Relaxed structures from a DFT study of Co on Si's site in Si2N2O (Cmc21)

They can include metastable forms and reference structures, such as a clean host or a free molecule. Learned potentials proposed many of the starting structures, and made any amorphous part.

A periodic cell (CoN64O32Si63, charge -2, net moment 3 μB), relaxed in DD-r2SCAN (31.1% exact exchange):
160
Lattice="-4.4162 -8.2106 -9.6588 4.4162 8.2106 -9.6588 13.2486 2.7369 0" pbc="T T T"
N 1.941 -0.677 -17.667
N 11.298 2.071 -17.659
N 6.335 2.029 -17.637
O 8.828 1.122 -17.152
O 13.242 3.876 -17.167
Si 1.561 0.824 -16.917
Si 7.266 0.807 -16.897
Si 10.394 0.828 -16.903
Si 11.678 3.575 -16.914
N 1.941 0.688 -15.278
N 2.439 -2.064 -15.233
N 6.919 0.667 -15.228
N 10.755 0.702 -15.237
N 2.491 3.411 -15.237
N 6.331 3.393 -15.21
N 11.297 3.435 -15.25
O -0.027 -1.119 -14.92
O 8.893 -1.153 -14.838
O 8.811 4.337 -14.752
O 4.416 1.588 -14.708
Si 1.514 -0.805 -14.488
Si 7.349 -0.831 -14.491
Si 10.429 -0.81 -14.503
Si 2.844 1.893 -14.477
Si 5.979 1.884 -14.468
Si 11.706 1.935 -14.516
Si 7.249 4.648 -14.496
Si 10.369 4.653 -14.494
N 2.539 -3.576 -12.858
N 1.671 -0.577 -12.874
N 6.367 -3.402 -12.827
N 7.183 -0.703 -12.804
N 10.777 -0.663 -12.831
N 6.381 2.033 -12.814
N 2.461 2.078 -12.824
N 11.403 2.075 -12.832
N 6.901 4.788 -12.824
N 10.702 4.778 -12.824
N 15.196 7.542 -12.822
O 4.678 -1.277 -12.533
O 0.009 -4.358 -12.292
O 8.908 1.265 -12.278
O 4.428 3.857 -12.32
O 8.822 6.629 -12.295
O 13.194 4.1 -12.195
Si 1.599 -4.665 -12.077
Si -1.547 -4.644 -12.075
Co 2.956 -1.822 -12.077
Si 6.061 -1.841 -12.118
Si 1.491 0.847 -12.074
Si 7.363 0.828 -12.072
Si 10.456 0.853 -12.077
Si 5.991 3.538 -12.077
Si 2.858 3.555 -12.075
Si 11.683 3.594 -12.059
Si 7.259 6.294 -12.077
Si 10.382 6.285 -12.07
N -1.936 -4.8 -10.415
N 1.938 -4.814 -10.389
N 6.906 -4.789 -10.413
N 6.377 -2.061 -10.425
N 1.915 0.695 -10.399
N 6.933 0.677 -10.416
N 10.804 0.671 -10.411
N 2.5 3.425 -10.404
N 6.354 3.407 -10.413
N 11.265 3.401 -10.407
N 6.877 6.148 -10.418
N 10.768 6.139 -10.408
N 11.31 8.868 -10.4
N 15.174 8.893 -10.407
N 2.529 -2.05 -10.191
O -0.002 -6.634 -9.888
O 4.424 -3.933 -9.864
O 0 -1.091 -9.878
O 8.849 -1.129 -9.873
O 4.421 1.599 -9.886
O 8.815 4.353 -9.9
O 4.408 7.073 -9.895
O 13.255 7.064 -9.878
Si -1.561 -6.298 -9.665
Si 1.565 -6.3 -9.654
Si 5.966 -3.55 -9.676
Si 7.276 -0.831 -9.662
Si 10.414 -0.82 -9.658
Si 2.847 1.902 -9.663
Si 5.988 1.898 -9.67
Si 7.252 4.654 -9.657
Si 5.973 7.388 -9.661
Si 11.686 7.374 -9.651
Si 14.82 7.386 -9.655
Si 16.092 10.135 -9.662
Si 2.856 -3.553 -9.629
Si 1.588 -0.832 -9.64
Si 11.696 1.923 -9.649
Si 10.378 4.646 -9.649
N -1.946 -6.143 -8.011
N 6.348 -3.4 -8.005
N 6.892 -0.68 -7.998
N 10.788 -0.673 -7.993
N 6.368 2.049 -8.01
N 2.477 2.063 -7.99
N 11.31 2.067 -7.984
N 6.893 4.799 -7.999
N 10.745 4.794 -7.987
N 11.311 7.518 -7.99
N 15.202 7.54 -7.992
N 2.522 -3.471 -7.925
N 1.886 -0.666 -7.94
O 0.007 -4.354 -7.476
O 4.401 -1.581 -7.457
O 8.838 1.121 -7.479
O 4.432 3.86 -7.512
O 13.23 3.918 -7.459
O 8.825 6.615 -7.453
Si 2.83 -1.922 -7.255
Si 2.873 3.558 -7.25
Si -1.556 -4.657 -7.24
Si 1.57 -4.677 -7.221
Si 5.962 -1.909 -7.248
Si 1.544 0.836 -7.229
Si 7.271 0.815 -7.243
Si 10.403 0.822 -7.239
Si 5.995 3.545 -7.248
Si 11.673 3.569 -7.229
Si 7.255 6.295 -7.216
Si 10.389 6.296 -7.222
N 2.465 -2.057 -5.574
N 6.344 -2.06 -5.581
N 1.914 0.701 -5.561
N 6.901 0.662 -5.579
N 10.767 0.676 -5.574
N 2.533 3.432 -5.578
N 6.373 3.38 -5.606
N 11.299 3.418 -5.57
N 10.816 6.158 -5.575
O 8.839 4.381 -5.156
O -0.011 -1.129 -5.056
O 8.839 -1.148 -5.065
O 4.416 1.576 -5.088
Si 1.556 -0.814 -4.833
Si 7.272 -0.836 -4.828
Si 10.405 -0.831 -4.825
Si 2.865 1.92 -4.829
Si 5.98 1.905 -4.824
Si 11.672 1.923 -4.823
Si 7.264 4.643 -4.805
Si 10.38 4.674 -4.82
N 1.931 -0.677 -3.168
N 6.91 -0.714 -3.161
N 2.479 2.067 -3.168
N 11.298 2.065 -3.16
N 6.287 1.983 -3.148
O 8.817 1.117 -2.653
O 13.249 3.866 -2.659
Si 1.563 0.827 -2.421
Si 7.249 0.799 -2.411
Si 10.384 0.825 -2.413
Si 11.679 3.572 -2.419
N 1.932 0.677 -0.758

A periodic cell (CoN64O32Si63, net moment 5 μB), relaxed in r2SCAN:
160
Lattice="-4.4423 -8.2515 -9.7119 4.4423 8.2515 -9.7119 13.327 2.7505 0" pbc="T T T"
N 1.928 -0.683 -17.742
N 6.384 2.068 -17.746
N 11.386 2.069 -17.75
O 8.888 1.159 -17.261
O 13.325 3.916 -17.233
Si 1.568 0.83 -16.985
Si 7.321 0.83 -16.996
Si 10.456 0.823 -17.005
Si 11.752 3.583 -16.998
N 2.494 -2.066 -15.316
N 1.951 0.688 -15.313
N 6.971 0.69 -15.317
N 10.828 0.67 -15.334
N 2.514 3.43 -15.315
N 6.368 3.443 -15.32
N 11.37 3.437 -15.326
O 4.467 1.574 -14.872
O 8.863 4.337 -14.895
O 8.887 -1.171 -14.82
O 0 -1.144 -14.813
Si 1.572 -0.82 -14.558
Si 7.321 -0.826 -14.564
Si 10.457 -0.837 -14.568
Si 2.908 1.918 -14.572
Si 6.023 1.925 -14.576
Si 11.751 1.921 -14.587
Si 7.308 4.681 -14.579
Si 10.421 4.686 -14.608
N 2.501 -3.435 -12.889
N 6.378 -3.435 -12.89
N 1.959 -0.682 -12.89
N 6.947 -0.68 -12.891
N 10.805 -0.715 -12.884
N 11.366 2 -12.922
N 2.635 2.059 -12.884
N 6.378 2.074 -12.897
N 6.985 4.822 -12.894
N 10.702 4.887 -12.94
N 15.273 7.555 -12.885
O 13.461 4.046 -12.484
O -0.004 -4.344 -12.388
O 4.447 -1.593 -12.39
O 8.882 1.157 -12.379
O 4.475 3.977 -12.377
O 8.855 6.755 -12.338
Si 1.642 0.851 -12.151
Si -1.571 -4.69 -12.134
Si 1.568 -4.673 -12.137
Si 2.878 -1.925 -12.137
Si 6.016 -1.922 -12.14
Si 7.307 0.832 -12.14
Si 10.443 0.794 -12.127
Si 2.915 3.588 -12.136
Si 6.034 3.592 -12.141
Co 11.763 3.618 -12.121
Si 7.298 6.344 -12.132
Si 10.418 6.373 -12.132
N -1.937 -4.828 -10.458
N 1.935 -4.82 -10.462
N 6.939 -4.82 -10.466
N 2.507 -2.069 -10.464
N 6.381 -2.067 -10.466
N 1.963 0.681 -10.466
N 6.946 0.684 -10.467
N 10.831 0.67 -10.454
N 2.521 3.433 -10.466
N 6.393 3.43 -10.466
N 6.921 6.18 -10.461
N 10.822 6.185 -10.461
N 11.395 8.934 -10.463
N 15.263 8.93 -10.464
N 11.367 3.419 -10.35
O 0.002 -6.672 -9.956
O 4.439 -3.914 -9.963
O 0.008 -1.162 -9.96
O 8.885 -1.165 -9.965
O 4.452 1.591 -9.95
O 8.875 4.358 -9.959
O 4.433 7.094 -9.961
O 13.331 7.081 -9.958
Si -1.569 -6.34 -9.706
Si 1.572 -6.333 -9.709
Si 2.869 -3.581 -9.71
Si 6.009 -3.58 -9.716
Si 1.58 -0.825 -9.716
Si 7.315 -0.828 -9.717
Si 10.454 -0.843 -9.701
Si 2.882 1.922 -9.706
Si 6.021 1.923 -9.709
Si 11.769 1.891 -9.675
Si 7.303 4.677 -9.706
Si 10.434 4.692 -9.679
Si 6.001 7.423 -9.704
Si 11.762 7.421 -9.707
Si 14.903 7.414 -9.716
Si 16.191 10.173 -9.712
N -1.938 -6.19 -8.032
N 2.499 -3.431 -8.036
N 6.38 -3.429 -8.044
N 1.934 -0.679 -8.038
N 6.946 -0.675 -8.046
N 10.815 -0.695 -8.026
N 11.408 2.04 -7.999
N 2.502 2.067 -8.035
N 6.389 2.072 -8.035
N 6.944 4.822 -8.031
N 10.805 4.823 -8.007
N 11.387 7.569 -8.032
N 15.27 7.563 -8.041
O -0.003 -4.341 -7.544
O 4.437 -1.584 -7.548
O 8.888 1.16 -7.534
O 4.444 3.909 -7.534
O 13.318 3.918 -7.534
O 8.878 6.675 -7.525
Si -1.569 -4.679 -7.279
Si 1.567 -4.67 -7.285
Si 2.868 -1.916 -7.287
Si 6.01 -1.912 -7.301
Si 1.563 0.832 -7.284
Si 7.317 0.832 -7.283
Si 10.451 0.814 -7.264
Si 2.874 3.577 -7.282
Si 6.014 3.58 -7.279
Si 11.75 3.576 -7.274
Si 7.308 6.334 -7.276
Si 10.447 6.342 -7.267
N 2.497 -2.057 -5.612
N 6.378 -2.056 -5.633
N 1.93 0.685 -5.608
N 6.952 0.685 -5.609
N 10.81 0.674 -5.591
N 2.51 3.428 -5.606
N 6.378 3.433 -5.605
N 11.381 3.433 -5.6
N 10.818 6.193 -5.596
O -0.011 -1.164 -5.121
O 8.883 -1.174 -5.097
O 4.445 1.58 -5.105
O 8.88 4.345 -5.105
Si 1.555 -0.827 -4.859
Si 7.313 -0.832 -4.858
Si 2.874 1.914 -4.854
Si 6.015 1.919 -4.854
Si 11.748 1.917 -4.853
Si 7.309 4.674 -4.852
Si 10.45 4.675 -4.851
Si 10.454 -0.844 -4.844
N 1.905 -0.69 -3.181
N 6.941 -0.674 -3.183
N 2.51 2.051 -3.177
N 6.384 2.069 -3.179
N 11.393 2.062 -3.176
O 8.891 1.156 -2.682
O 13.322 3.925 -2.672
Si 1.561 0.826 -2.424
Si 7.321 0.833 -2.426
Si 10.46 0.82 -2.427
Si 11.754 3.578 -2.427
N 1.936 0.678 -0.75

A periodic cell (CoN64O32Si63, charge -1, net moment 4 μB), relaxed in r2SCAN:
160
Lattice="-4.4423 -8.2515 -9.7119 4.4423 8.2515 -9.7119 13.327 2.7505 0" pbc="T T T"
N 1.969 -0.673 -17.751
N 6.387 2.072 -17.749
N 11.426 2.066 -17.61
O 8.884 1.151 -17.236
O 13.341 3.951 -17.223
Si 1.575 0.829 -17.002
Si 7.319 0.832 -16.992
Si 10.467 0.835 -16.983
Si 11.769 3.585 -16.975
N 2.499 -2.07 -15.317
N 1.945 0.678 -15.322
N 6.946 0.687 -15.315
N 10.797 0.677 -15.288
N 2.501 3.427 -15.334
N 6.384 3.436 -15.321
N 11.417 3.466 -15.28
O -0.005 -1.168 -14.811
O 8.873 -1.178 -14.799
O 4.445 1.595 -14.819
O 8.889 4.343 -14.809
Si 1.564 -0.829 -14.568
Si 7.307 -0.826 -14.559
Si 10.442 -0.833 -14.555
Si 2.871 1.92 -14.57
Si 6.014 1.926 -14.563
Si 11.748 1.925 -14.571
Si 7.317 4.673 -14.565
Si 10.461 4.682 -14.554
N 2.498 -3.439 -12.892
N 6.397 -3.412 -12.907
N 1.936 -0.686 -12.893
N 6.934 -0.667 -12.887
N 10.81 -0.693 -12.878
N 2.508 2.067 -12.895
N 6.379 2.08 -12.889
N 11.395 2.062 -12.885
N 6.949 4.82 -12.89
N 10.826 4.814 -12.878
N 15.256 7.56 -12.924
O 8.908 6.669 -12.491
O -0.008 -4.33 -12.377
O 4.436 -1.595 -12.403
O 8.885 1.166 -12.389
O 4.432 3.914 -12.388
O 13.335 3.913 -12.396
Si -1.578 -4.679 -12.134
Si 1.561 -4.674 -12.135
Si 2.869 -1.925 -12.142
Si 6.009 -1.917 -12.134
Si 1.578 0.829 -12.142
Si 7.312 0.842 -12.135
Si 10.455 0.828 -12.138
Si 2.856 3.59 -12.139
Si 6.003 3.594 -12.135
Si 11.767 3.576 -12.141
Si 7.357 6.33 -12.148
Si 10.456 6.329 -12.147
N -1.943 -4.823 -10.459
N 1.945 -4.82 -10.464
N 6.948 -4.722 -10.49
N 2.499 -2.07 -10.468
N 6.343 -2.021 -10.451
N 1.943 0.678 -10.466
N 6.953 0.709 -10.458
N 10.823 0.684 -10.462
N 2.479 3.426 -10.469
N 11.417 3.438 -10.462
N 6.377 3.456 -10.462
N 7.136 6.198 -10.455
N 10.761 6.188 -10.46
N 11.415 8.928 -10.468
N 15.073 8.866 -10.512
O 0.015 -6.662 -9.968
O 0.004 -1.172 -9.956
O 8.875 -1.15 -9.961
O 4.442 1.603 -9.962
O 4.63 6.84 -10.047
O 4.439 -3.894 -9.941
O 8.908 4.232 -9.919
O 13.273 6.944 -9.898
Si -1.56 -6.339 -9.714
Si 1.588 -6.335 -9.713
Si 2.874 -3.578 -9.708
Si 6.019 -3.563 -9.707
Si 1.574 -0.831 -9.711
Si 7.302 -0.81 -9.707
Si 10.448 -0.831 -9.712
Si 2.867 1.928 -9.713
Si 6.011 1.942 -9.71
Si 11.762 1.921 -9.712
Si 7.355 4.663 -9.707
Si 10.46 4.658 -9.708
Si 6.089 7.378 -9.728
Si 11.734 7.402 -9.705
Si 14.832 7.404 -9.715
Co 16.262 10.107 -9.727
N -1.922 -6.187 -8.041
N 2.498 -3.428 -8.035
N 6.387 -3.422 -8.024
N 1.942 -0.683 -8.037
N 6.941 -0.67 -8.03
N 10.821 -0.683 -8.04
N 2.505 2.065 -8.035
N 6.379 2.079 -8.034
N 11.387 2.071 -8.041
N 6.946 4.821 -8.038
N 10.842 4.826 -8.037
N 11.358 7.583 -8.036
N 15.243 7.562 -8.035
O 0.002 -4.333 -7.534
O 4.441 -1.582 -7.524
O 8.883 1.168 -7.531
O 4.433 3.913 -7.519
O 13.332 3.903 -7.529
O 8.884 6.644 -7.525
Si -1.569 -4.675 -7.292
Si 1.572 -4.669 -7.284
Si 2.873 -1.92 -7.28
Si 6.015 -1.919 -7.277
Si 1.576 0.827 -7.281
Si 7.311 0.839 -7.279
Si 10.455 0.832 -7.287
Si 2.856 3.588 -7.285
Si 6.005 3.59 -7.282
Si 11.76 3.58 -7.281
Si 7.312 6.33 -7.279
Si 10.455 6.332 -7.281
N 2.499 -2.069 -5.608
N 6.373 -2.055 -5.598
N 1.939 0.678 -5.606
N 6.942 0.692 -5.604
N 10.831 0.684 -5.619
N 2.491 3.432 -5.605
N 6.378 3.437 -5.607
N 11.385 3.435 -5.611
N 10.819 6.191 -5.609
O -0.002 -1.157 -5.094
O 8.883 -1.154 -5.139
O 4.435 1.594 -5.116
O 8.884 4.343 -5.104
Si 7.318 -0.823 -4.857
Si 10.455 -0.831 -4.875
Si 2.864 1.923 -4.853
Si 6.002 1.926 -4.854
Si 7.314 4.671 -4.854
Si 10.457 4.679 -4.855
Si 1.569 -0.832 -4.845
Si 11.75 1.924 -4.844
N 1.956 -0.692 -3.176
N 6.963 -0.692 -3.177
N 2.505 2.061 -3.176
N 6.349 2.061 -3.174
N 11.366 2.069 -3.18
O 8.856 1.18 -2.796
O 13.333 3.887 -2.71
Si 1.568 0.814 -2.421
Si 7.315 0.83 -2.441
Si 10.412 0.819 -2.446
Si 11.753 3.584 -2.418
N 1.958 0.672 -0.753

A periodic cell (CoN64O32Si63, charge -2, net moment 3 μB), relaxed in r2SCAN:
160
Lattice="-4.4423 -8.2515 -9.7119 4.4423 8.2515 -9.7119 13.327 2.7505 0" pbc="T T T"
N 1.946 -0.682 -17.761
N 11.373 2.079 -17.753
N 6.366 2.04 -17.732
O 8.881 1.145 -17.255
O 13.322 3.911 -17.268
Si 1.57 0.829 -17.007
Si 7.311 0.814 -16.989
Si 10.454 0.834 -16.995
Si 11.75 3.594 -17.004
N 1.945 0.691 -15.355
N 2.462 -2.074 -15.316
N 6.967 0.674 -15.309
N 10.812 0.707 -15.317
N 2.513 3.43 -15.317
N 6.363 3.414 -15.292
N 11.374 3.452 -15.329
O -0.025 -1.145 -14.997
O 8.942 -1.175 -14.92
O 4.442 1.58 -14.8
O 8.865 4.341 -14.839
Si 1.526 -0.815 -14.561
Si 7.39 -0.836 -14.568
Si 10.487 -0.816 -14.58
Si 2.863 1.901 -14.556
Si 11.778 1.941 -14.592
Si 7.296 4.67 -14.574
Si 10.431 4.674 -14.572
Si 6.013 1.894 -14.548
N 2.562 -3.588 -12.92
N 6.392 -3.419 -12.893
N 7.215 -0.708 -12.872
N 10.832 -0.668 -12.898
N 1.689 -0.595 -12.934
N 6.41 2.043 -12.882
N 2.485 2.083 -12.891
N 11.472 2.082 -12.899
N 6.949 4.811 -12.892
N 10.763 4.8 -12.891
N 15.278 7.578 -12.89
O 4.685 -1.27 -12.597
O 0.009 -4.36 -12.369
O 8.955 1.281 -12.355
O 4.454 3.895 -12.395
O 8.875 6.679 -12.373
O 13.278 4.125 -12.279
Si 6.079 -1.849 -12.181
Si -1.554 -4.665 -12.14
Si 1.606 -4.683 -12.142
Co 2.97 -1.839 -12.142
Si 1.505 0.846 -12.139
Si 7.402 0.833 -12.138
Si 10.511 0.858 -12.142
Si 2.876 3.574 -12.14
Si 6.024 3.559 -12.143
Si 11.758 3.612 -12.125
Si 7.305 6.327 -12.142
Si 10.444 6.318 -12.136
N -1.941 -4.821 -10.469
N 6.956 -4.81 -10.466
N 6.402 -2.069 -10.478
N 1.918 0.701 -10.452
N 6.978 0.682 -10.47
N 10.858 0.678 -10.464
N 2.521 3.444 -10.459
N 6.385 3.427 -10.468
N 11.345 3.421 -10.461
N 6.927 6.181 -10.472
N 10.824 6.173 -10.462
N 11.384 8.916 -10.455
N 15.257 8.94 -10.462
N 1.941 -4.833 -10.445
N 2.56 -2.057 -10.256
O -0.002 -6.683 -9.952
O 8.87 4.356 -9.964
O 4.435 7.09 -9.958
O 4.451 -3.975 -9.925
O 8.899 -1.153 -9.937
O 0.003 -1.12 -9.945
O 4.446 1.592 -9.949
O 13.333 7.084 -9.942
Si -1.568 -6.331 -9.717
Si 1.572 -6.331 -9.706
Si 2.876 -3.571 -9.686
Si 5.999 -3.57 -9.727
Si 1.6 -0.839 -9.698
Si 7.318 -0.837 -9.714
Si 10.472 -0.826 -9.71
Si 2.865 1.91 -9.715
Si 6.021 1.907 -9.722
Si 11.771 1.929 -9.702
Si 7.299 4.675 -9.709
Si 10.441 4.668 -9.702
Si 6.008 7.423 -9.713
Si 11.757 7.411 -9.704
Si 14.906 7.422 -9.707
Si 16.19 10.184 -9.714
N -1.949 -6.176 -8.05
N 6.397 2.058 -8.051
N 2.544 -3.488 -7.97
N 6.38 -3.419 -8.044
N 1.891 -0.673 -7.985
N 6.941 -0.685 -8.038
N 10.843 -0.678 -8.034
N 2.5 2.071 -8.031
N 11.388 2.074 -8.026
N 6.942 4.82 -8.04
N 10.804 4.816 -8.028
N 11.385 7.555 -8.032
N 15.284 7.576 -8.033
O 4.458 3.898 -7.56
O 0.007 -4.357 -7.526
O 4.429 -1.572 -7.506
O 8.89 1.146 -7.529
O 13.31 3.953 -7.51
O 8.878 6.664 -7.504
Si -1.564 -4.678 -7.279
Si 1.578 -4.695 -7.262
Si 2.85 -1.929 -7.295
Si 5.996 -1.917 -7.286
Si 1.553 0.84 -7.27
Si 7.316 0.822 -7.281
Si 10.464 0.829 -7.278
Si 2.892 3.578 -7.288
Si 6.029 3.565 -7.286
Si 11.746 3.589 -7.268
Si 7.3 6.327 -7.256
Si 10.449 6.329 -7.262
N 2.488 -2.065 -5.602
N 6.375 -2.069 -5.608
N 1.92 0.706 -5.59
N 6.949 0.668 -5.607
N 10.824 0.681 -5.603
N 6.403 3.401 -5.633
N 11.375 3.438 -5.598
N 2.552 3.45 -5.605
N 10.871 6.191 -5.603
O 8.891 4.386 -5.19
O -0.011 -1.152 -5.092
O 8.891 -1.169 -5.102
O 4.442 1.568 -5.124
Si 1.564 -0.82 -4.859
Si 7.317 -0.841 -4.853
Si 10.465 -0.836 -4.851
Si 2.883 1.928 -4.854
Si 6.014 1.914 -4.85
Si 11.744 1.932 -4.849
Si 7.31 4.667 -4.827
Si 10.439 4.695 -4.846
N 1.936 -0.682 -3.182
N 6.958 -0.718 -3.175
N 6.318 1.994 -3.162
N 2.501 2.075 -3.182
N 11.373 2.074 -3.175
O 8.869 1.141 -2.676
O 13.327 3.904 -2.683
Si 1.57 0.833 -2.433
Si 7.294 0.807 -2.424
Si 10.444 0.832 -2.425
Si 11.748 3.594 -2.431
N 1.935 0.683 -0.759
